Relaxed structures from a DFT study of H at the Σ3 (111)[1-10] symmetric tilt grain boundary (coherent twin) in fcc Cu

They can include metastable forms and reference structures, such as a clean host or a free molecule. Learned potentials proposed many of the starting structures, and made any amorphous part.

A bicrystal and its third vector (Cu144H), relaxed in r2SCAN:
145
Lattice="7.5851 -4.3793 0 7.5851 4.3793 0 -0.0001 0 24.7795" pbc="T T T"
Cu 5.043 -2.181 0
Cu 7.571 -2.182 0
Cu 10.1 -2.182 0
Cu 1.251 0.007 0
Cu 3.779 0.008 0
Cu 6.307 0.008 0
Cu 8.836 0.007 0
Cu 11.366 0.007 0
Cu 13.893 0.008 0
Cu 5.044 2.198 0
Cu 7.572 2.197 0
Cu 10.1 2.197 0
Cu 6.306 -2.911 2.067
Cu 8.836 -2.912 2.065
Cu 2.515 -0.722 2.067
Cu 5.042 -0.722 2.067
Cu 7.571 -0.721 2.067
Cu 10.1 -0.721 2.066
Cu 12.629 -0.721 2.067
Cu 3.78 1.468 2.066
Cu 6.307 1.468 2.067
Cu 8.835 1.467 2.067
Cu 11.364 1.468 2.067
Cu 7.571 3.657 2.067
Cu 7.571 -3.641 4.124
Cu 3.778 -1.451 4.129
Cu 6.305 -1.45 4.128
Cu 8.835 -1.451 4.124
Cu 11.364 -1.451 4.127
Cu 2.514 0.738 4.124
Cu 5.042 0.738 4.129
Cu 7.57 0.739 4.129
Cu 10.099 0.738 4.129
Cu 12.627 0.738 4.129
Cu 6.306 2.928 4.129
Cu 8.835 2.927 4.127
Cu 5.04 -2.18 6.192
Cu 7.568 -2.18 6.183
Cu 10.099 -2.18 6.183
Cu 1.249 0.007 6.183
Cu 3.775 0.01 6.189
Cu 6.304 0.01 6.192
Cu 8.834 0.007 6.189
Cu 11.363 0.009 6.192
Cu 13.892 0.01 6.189
Cu 5.042 2.199 6.192
Cu 7.57 2.198 6.192
Cu 10.098 2.198 6.192
Cu 8.833 -2.91 8.235
Cu 6.304 -2.906 8.251
Cu 2.508 -0.722 8.251
Cu 5.035 -0.717 8.253
Cu 7.565 -0.722 8.251
Cu 10.101 -0.722 8.251
Cu 12.631 -0.717 8.253
Cu 3.776 1.474 8.251
Cu 6.304 1.47 8.256
Cu 8.833 1.463 8.253
Cu 11.361 1.47 8.256
Cu 7.572 3.657 8.251
Cu 7.543 -3.654 10.299
Cu 3.77 -1.451 10.322
Cu 6.289 -1.441 10.315
Cu 8.832 -1.42 10.299
Cu 11.376 -1.441 10.315
Cu 2.536 0.726 10.299
Cu 5.039 0.745 10.322
Cu 7.564 0.737 10.321
Cu 10.1 0.737 10.321
Cu 12.625 0.745 10.321
Cu 6.308 2.928 10.321
Cu 8.832 2.912 10.315
H 8.832 -2.909 11.365
Cu 5.038 -2.183 12.393
Cu 7.539 -2.163 12.416
Cu 10.124 -2.163 12.416
Cu 1.246 -0.022 12.416
Cu 3.789 0.003 12.4
Cu 6.306 0.013 12.393
Cu 8.831 0.027 12.4
Cu 11.357 0.013 12.393
Cu 13.874 0.003 12.399
Cu 5.04 2.197 12.393
Cu 7.564 2.202 12.393
Cu 10.099 2.202 12.393
Cu 7.566 -3.64 14.473
Cu 3.774 -1.45 14.467
Cu 6.3 -1.447 14.468
Cu 8.832 -1.447 14.473
Cu 11.364 -1.447 14.468
Cu 2.513 0.739 14.474
Cu 5.039 0.742 14.467
Cu 7.567 0.739 14.467
Cu 10.097 0.739 14.467
Cu 12.625 0.742 14.467
Cu 6.305 2.93 14.467
Cu 8.832 2.926 14.468
Cu 6.304 -2.908 16.531
Cu 8.833 -2.91 16.532
Cu 2.511 -0.721 16.531
Cu 5.039 -0.719 16.527
Cu 7.567 -0.72 16.531
Cu 10.098 -0.72 16.531
Cu 12.627 -0.719 16.527
Cu 3.777 1.471 16.531
Cu 6.304 1.47 16.528
Cu 8.833 1.468 16.527
Cu 11.361 1.47 16.528
Cu 7.569 3.658 16.531
Cu 5.041 -2.179 18.59
Cu 7.57 -2.18 18.593
Cu 10.098 -2.18 18.593
Cu 1.249 0.009 18.593
Cu 3.777 0.009 18.591
Cu 6.304 0.01 18.59
Cu 8.834 0.009 18.591
Cu 11.363 0.01 18.59
Cu 13.891 0.01 18.591
Cu 5.042 2.2 18.59
Cu 7.57 2.198 18.59
Cu 10.098 2.198 18.59
Cu 7.57 -3.641 20.653
Cu 3.778 -1.451 20.652
Cu 6.306 -1.451 20.652
Cu 8.835 -1.451 20.653
Cu 11.364 -1.451 20.652
Cu 2.514 0.738 20.653
Cu 5.042 0.739 20.652
Cu 7.57 0.739 20.652
Cu 10.099 0.739 20.652
Cu 12.627 0.739 20.652
Cu 6.307 2.928 20.652
Cu 8.835 2.928 20.652
Cu 6.307 -2.911 22.713
Cu 8.835 -2.911 22.714
Cu 2.514 -0.722 22.713
Cu 5.043 -0.722 22.713
Cu 7.571 -0.722 22.713
Cu 10.1 -0.722 22.714
Cu 12.628 -0.722 22.713
Cu 3.779 1.468 22.713
Cu 6.307 1.468 22.713
Cu 8.835 1.467 22.713
Cu 11.364 1.468 22.714
Cu 7.572 3.657 22.713

A bicrystal and its third vector (Cu72H), relaxed in r2SCAN:
73
Lattice="5.0567 4.3793 -0.0008 -2.5284 4.3793 0.0013 -0.0068 0.0035 24.8053" pbc="T T T"
Cu -0.008 2.197 -0.001
Cu 2.52 2.197 0
Cu -1.272 4.386 0
Cu 1.256 4.385 -0.001
Cu 3.784 4.386 -0.002
Cu 2.52 6.576 0
Cu 1.256 1.467 2.066
Cu -0.009 3.657 2.066
Cu 2.52 3.657 2.067
Cu 1.256 5.847 2.065
Cu 3.784 5.847 2.065
Cu 2.52 8.037 2.065
Cu -0.007 0.737 4.128
Cu -1.272 2.926 4.126
Cu 1.257 2.927 4.127
Cu -0.006 5.116 4.128
Cu 2.521 5.116 4.127
Cu 1.258 7.305 4.128
Cu -0.007 2.196 6.186
Cu 2.524 2.196 6.188
Cu -1.27 4.383 6.187
Cu 1.259 4.385 6.192
Cu 3.785 4.384 6.189
Cu 2.522 6.574 6.192
Cu 1.258 1.465 8.241
Cu 2.523 8.034 8.25
Cu -0.01 3.651 8.253
Cu 2.523 3.652 8.257
Cu 1.258 5.846 8.258
Cu 3.785 5.842 8.252
Cu -0.032 0.72 10.305
Cu -1.281 2.916 10.317
Cu 1.258 2.95 10.309
Cu 0.018 5.101 10.311
Cu 2.523 5.113 10.333
Cu 1.268 7.307 10.326
H 1.255 1.463 11.38
Cu -0.037 2.207 12.43
Cu -1.276 4.354 12.431
Cu 1.263 4.39 12.422
Cu 3.773 4.379 12.413
Cu 0.017 6.587 12.436
Cu 2.517 6.572 12.405
Cu -0.013 0.733 14.494
Cu -1.275 2.923 14.492
Cu 1.254 2.926 14.494
Cu -0.01 5.112 14.496
Cu 2.519 5.115 14.487
Cu 1.254 7.304 14.489
Cu 1.251 1.466 16.553
Cu -0.013 3.656 16.555
Cu 2.516 3.657 16.551
Cu 1.252 5.846 16.551
Cu 3.78 5.846 16.552
Cu 2.515 8.035 16.551
Cu -0.015 2.199 18.615
Cu 2.514 2.199 18.613
Cu -1.28 4.388 18.617
Cu 1.249 4.389 18.615
Cu 3.777 4.389 18.615
Cu 2.513 6.578 18.615
Cu -0.018 0.741 20.679
Cu -1.282 2.93 20.678
Cu 1.247 2.93 20.676
Cu -0.018 5.121 20.678
Cu 2.51 5.121 20.677
Cu 1.247 7.31 20.678
Cu 1.243 1.474 22.738
Cu -0.02 3.663 22.737
Cu 2.507 3.663 22.737
Cu 1.243 5.853 22.739
Cu 3.771 5.853 22.739
Cu 2.508 8.042 22.738

A bicrystal and its third vector (Cu36H), relaxed in r2SCAN:
37
Lattice="3.7926 2.1896 -0.0001 -3.7926 2.1896 0.0002 -0.0009 0.0003 24.8428" pbc="T T T"
Cu -1.275 1.467 2.061
Cu 1.253 1.467 2.061
Cu -0.011 3.657 2.061
Cu -0.01 0.738 4.121
Cu -1.277 2.928 4.122
Cu 1.253 2.926 4.121
Cu -2.54 2.196 6.183
Cu -0.013 2.199 6.183
Cu 2.519 2.199 6.183
Cu 1.253 1.468 8.233
Cu -1.275 1.469 8.251
Cu -0.011 3.658 8.251
Cu -0.029 0.729 10.313
Cu -1.259 2.919 10.313
Cu 1.252 2.949 10.313
H 1.251 1.469 11.391
Cu -2.542 2.178 12.461
Cu -0.032 2.21 12.461
Cu 2.534 2.21 12.461
Cu -0.012 0.738 14.531
Cu -1.276 2.928 14.531
Cu 1.252 2.929 14.531
Cu -1.276 1.468 16.594
Cu 1.252 1.468 16.585
Cu -0.012 3.658 16.594
Cu -2.541 2.199 18.652
Cu -0.012 2.197 18.652
Cu 2.515 2.197 18.651
Cu -0.013 0.737 20.712
Cu -1.277 2.927 20.712
Cu 1.252 2.928 20.712
Cu -1.276 1.467 22.773
Cu 1.252 1.467 22.772
Cu -0.012 3.657 22.773
Cu -2.539 2.198 24.838
Cu -0.01 2.196 24.837
Cu 2.517 2.196 24.837
